Relaxed structures: Fm-3m HfN(100) on Pm-3n Nb3Au(100)

5 cells of HfN(100) on 2 of Nb3Au(100), with [031] along [011]; the film is strained by +3.1% and +3.1% in the plane and −0.8% along its normal. The learned potential PET-MAD placed the film on the substrate, for up to three pairs of terminations. DFT then relaxed up to 6 Å on each side of the interface, with the rest of the substrate held and the rest of the film rigid, and the same atoms of each slab alone.

The interface (10 Au, 30 Hf, 30 N and 30 Nb atoms), relaxed in r2SCAN+rVV10:
100
Lattice="5.2034 5.2034 0 -5.2034 5.2034 0 0 0 38.4" pbc="T T F"
Au -2.601 7.787 6.889
Au 2.603 7.787 6.889
Nb -3.965 5.186 7.005
Nb -1.243 5.188 7.011
Nb 1.238 5.186 7.005
Nb 3.96 5.188 7.011
Nb 0.001 2.594 8.028
Nb 0.001 7.797 8.028
Nb -2.605 3.907 9.434
Nb 2.598 3.907 9.434
Nb -2.602 6.502 9.441
Nb 2.601 6.502 9.441
Au 0.001 5.194 9.51
Au 0.001 10.397 9.51
Nb -0.002 2.594 10.69
Nb -0.002 7.797 10.69
Au -2.602 2.602 12.042
Au 2.602 2.602 12.042
Nb -3.902 5.203 12.042
Nb -1.301 5.203 12.042
Nb 1.301 5.203 12.042
Nb 3.902 5.203 12.042
Nb 0.002 2.627 13.314
Nb -0.003 7.783 13.314
Au 5.202 5.203 14.534
Nb 2.572 3.892 14.598
Nb -2.578 6.516 14.594
Nb -2.598 3.868 14.678
Nb 2.597 6.54 14.67
Au -0.001 5.203 14.756
Nb -0.045 2.646 15.864
Nb 0.04 7.758 15.864
Nb -3.732 5.113 16.936
Nb 3.728 5.294 16.935
Au 2.599 2.601 17.138
Au 2.598 7.804 17.492
Nb 1.217 4.991 17.938
Nb -1.222 5.414 17.936
Nb 0.287 1.732 18.32
Nb -0.293 8.674 18.32
Hf 2.598 2.603 20.155
Hf -3.535 4.636 20.19
Hf 3.527 5.773 20.19
Hf -0.562 3.631 20.273
N 1.549 4.7 20.264
N -1.556 5.708 20.264
Hf 0.554 6.776 20.274
N 0.509 1.546 20.405
N -0.516 8.861 20.405
N 2.598 7.806 20.488
Hf 0.518 1.543 22.516
N 2.598 2.602 22.465
N -0.519 3.652 22.509
N -3.635 4.686 22.476
Hf 1.566 4.686 22.489
Hf -1.574 5.722 22.49
N 3.627 5.722 22.476
N 0.511 6.756 22.509
Hf -0.526 8.866 22.516
Hf 2.598 7.806 22.584
N 0.521 1.574 24.782
Hf 2.597 2.603 24.759
Hf -0.521 3.648 24.765
Hf -3.655 4.694 24.766
N 1.554 4.679 24.761
N -1.562 5.729 24.761
Hf 3.647 5.714 24.766
Hf 0.512 6.76 24.765
N 2.598 7.806 24.816
N -0.529 8.834 24.782
Hf 0.516 1.562 27.006
N 2.598 2.603 27.006
N -0.525 3.643 27.006
N -3.646 4.684 27.006
Hf 1.557 4.684 27.006
Hf -1.565 5.725 27.006
N 3.638 5.725 27.006
N 0.516 6.766 27.006
Hf 2.598 7.806 27.006
Hf -0.524 8.847 27.006
Hf 2.597 2.601 29.238
Hf -0.525 3.642 29.238
Hf -3.647 4.682 29.238
Hf 3.637 5.723 29.238
Hf 0.515 6.764 29.238
N 0.518 1.56 29.265
N 1.559 4.682 29.265
N -1.563 5.722 29.265
N 2.599 7.804 29.265
N -0.523 8.844 29.265
Hf 0.518 1.56 31.372
Hf 1.559 4.682 31.372
Hf -1.563 5.723 31.372
Hf 2.599 7.804 31.372
Hf -0.523 8.845 31.372
N 2.6 2.6 31.546
N -0.522 3.64 31.546
N -3.644 4.681 31.546
N 3.641 5.722 31.546
N 0.519 6.763 31.546

The strained slab of Fm-3m HfN(100) alone (30 Hf and 30 N atoms), relaxed in r2SCAN+rVV10:
60
Lattice="5.2034 5.2034 0 -5.2034 5.2034 0 0 0 25.6" pbc="T T F"
N 0.516 1.564 7.182
N 1.556 4.686 7.182
N -1.566 5.727 7.182
N 2.597 7.808 7.182
N -0.525 8.849 7.182
Hf 2.597 2.605 7.325
Hf -0.525 3.646 7.325
Hf -3.647 4.686 7.325
Hf 3.638 5.727 7.325
Hf 0.515 6.768 7.325
N 2.597 2.606 9.401
N -0.525 3.647 9.401
N -3.647 4.687 9.401
N 3.637 5.728 9.401
N 0.515 6.769 9.401
Hf 0.515 1.565 9.499
Hf -2.607 2.606 9.499
Hf 1.556 4.687 9.499
Hf -1.566 5.728 9.499
Hf -0.525 8.85 9.499
N 0.515 1.566 11.736
N -2.607 2.607 11.736
Hf 2.596 2.607 11.656
Hf -0.526 3.648 11.656
Hf -3.648 4.688 11.656
N 1.556 4.688 11.736
N -1.566 5.729 11.736
Hf 3.637 5.729 11.656
Hf 0.515 6.77 11.656
N -0.526 8.851 11.736
Hf 0.515 1.567 13.914
Hf -2.607 2.607 13.914
N 2.597 2.607 13.914
N -0.525 3.648 13.914
N -3.647 4.689 13.914
Hf 1.556 4.689 13.914
Hf -1.566 5.729 13.914
N 3.637 5.729 13.914
N 0.515 6.77 13.914
Hf -0.526 8.851 13.914
Hf 2.596 2.605 16.146
Hf -0.526 3.646 16.146
Hf -3.648 4.687 16.146
Hf 3.636 5.728 16.146
Hf 0.514 6.768 16.146
N 0.517 1.564 16.173
N -2.605 2.605 16.173
N 1.557 4.686 16.173
N -1.564 5.727 16.173
N -0.524 8.849 16.173
Hf 0.517 1.565 18.28
Hf -2.605 2.605 18.28
Hf 1.558 4.687 18.28
Hf -1.564 5.727 18.28
Hf -0.524 8.849 18.28
N 2.599 2.604 18.454
N -0.523 3.645 18.454
N -3.645 4.686 18.454
N 3.64 5.726 18.454
N 0.518 6.767 18.454

The interface (10 Au, 30 Hf, 30 N and 30 Nb atoms), relaxed in r2SCAN+rVV10:
100
Lattice="5.2034 5.2034 0 -5.2034 5.2034 0 0 0 38.4" pbc="T T F"
Nb -0.01 2.581 6.588
Nb -0.01 7.784 6.588
Au 0.007 5.185 7.625
Au 0.007 10.388 7.625
Nb -2.597 3.86 7.803
Nb 2.607 3.86 7.803
Nb -2.601 6.529 7.808
Nb 2.603 6.529 7.808
Nb 0.004 2.588 9.012
Nb 0.004 7.791 9.012
Nb -3.901 5.195 10.293
Nb -1.299 5.197 10.291
Nb 1.302 5.195 10.293
Nb 3.904 5.197 10.291
Au -2.599 7.797 10.356
Au 2.605 7.797 10.356
Nb 0 2.602 11.626
Nb 0 7.805 11.626
Au 0 0 12.927
Nb -2.602 3.902 12.927
Nb 2.602 3.902 12.927
Au 0 5.203 12.927
Nb -2.602 6.504 12.927
Nb 2.602 6.504 12.927
Nb 0.005 7.808 14.213
Nb -0.003 2.602 14.282
Nb 1.309 5.206 15.412
Nb 3.89 5.211 15.415
Au -2.577 2.66 15.539
Nb -3.907 5.204 15.523
Nb -1.307 5.187 15.506
Au -2.627 7.722 15.513
Nb -0.006 2.59 16.969
Nb 0.001 7.803 16.961
Nb 2.882 3.952 17.802
Nb 2.279 6.435 17.869
Au 0.034 0.119 18.015
Au -0.053 5.067 17.994
Nb -2.802 3.802 18.348
Nb -2.383 6.621 18.355
Hf 0.021 7.834 20.245
Hf 2.02 3.706 20.532
Hf 3.256 6.747 20.539
N -3.069 3.673 20.575
Hf -0.971 4.68 20.59
Hf -4.169 5.766 20.593
N -2.071 6.772 20.572
N 0.033 2.625 20.729
N 4.216 4.666 20.734
N 1.065 5.788 20.712
Hf -3.113 3.634 22.76
N 2.123 3.656 22.77
N -1.021 4.715 22.803
Hf 4.173 4.704 22.845
N -4.116 5.736 22.806
Hf 1.098 5.747 22.836
Hf -2.026 6.817 22.762
N 3.145 6.795 22.773
N 0.034 7.825 22.75
Hf 0.034 2.623 22.875
N 0.032 2.623 25.115
N -3.097 3.67 25.063
Hf 2.114 3.674 25.058
Hf -1.004 4.689 25.05
N 4.214 4.684 25.106
Hf -4.132 5.762 25.053
N 1.054 5.765 25.101
N -2.041 6.777 25.063
Hf 3.154 6.774 25.058
Hf 0.031 7.825 25.066
Hf 0.032 2.622 27.309
Hf -3.09 3.663 27.309
N 2.114 3.663 27.309
N -1.008 4.703 27.309
Hf 4.195 4.703 27.309
N -4.13 5.744 27.309
Hf 1.073 5.744 27.309
Hf -2.049 6.785 27.309
N 3.155 6.785 27.309
N 0.033 7.825 27.309
Hf 2.113 3.661 29.541
Hf -1.009 4.701 29.541
Hf -4.131 5.742 29.541
Hf 3.154 6.783 29.541
Hf 0.032 7.823 29.541
N 0.034 2.619 29.568
N -3.088 3.66 29.568
N 4.197 4.701 29.568
N 1.075 5.741 29.568
N -2.047 6.782 29.568
Hf 0.034 2.62 31.675
Hf -3.088 3.66 31.675
Hf 4.197 4.701 31.675
Hf 1.075 5.742 31.675
Hf -2.047 6.782 31.675
N 2.117 3.66 31.85
N -1.005 4.7 31.85
N -4.127 5.741 31.85
N 3.157 6.782 31.85
N 0.035 7.822 31.85
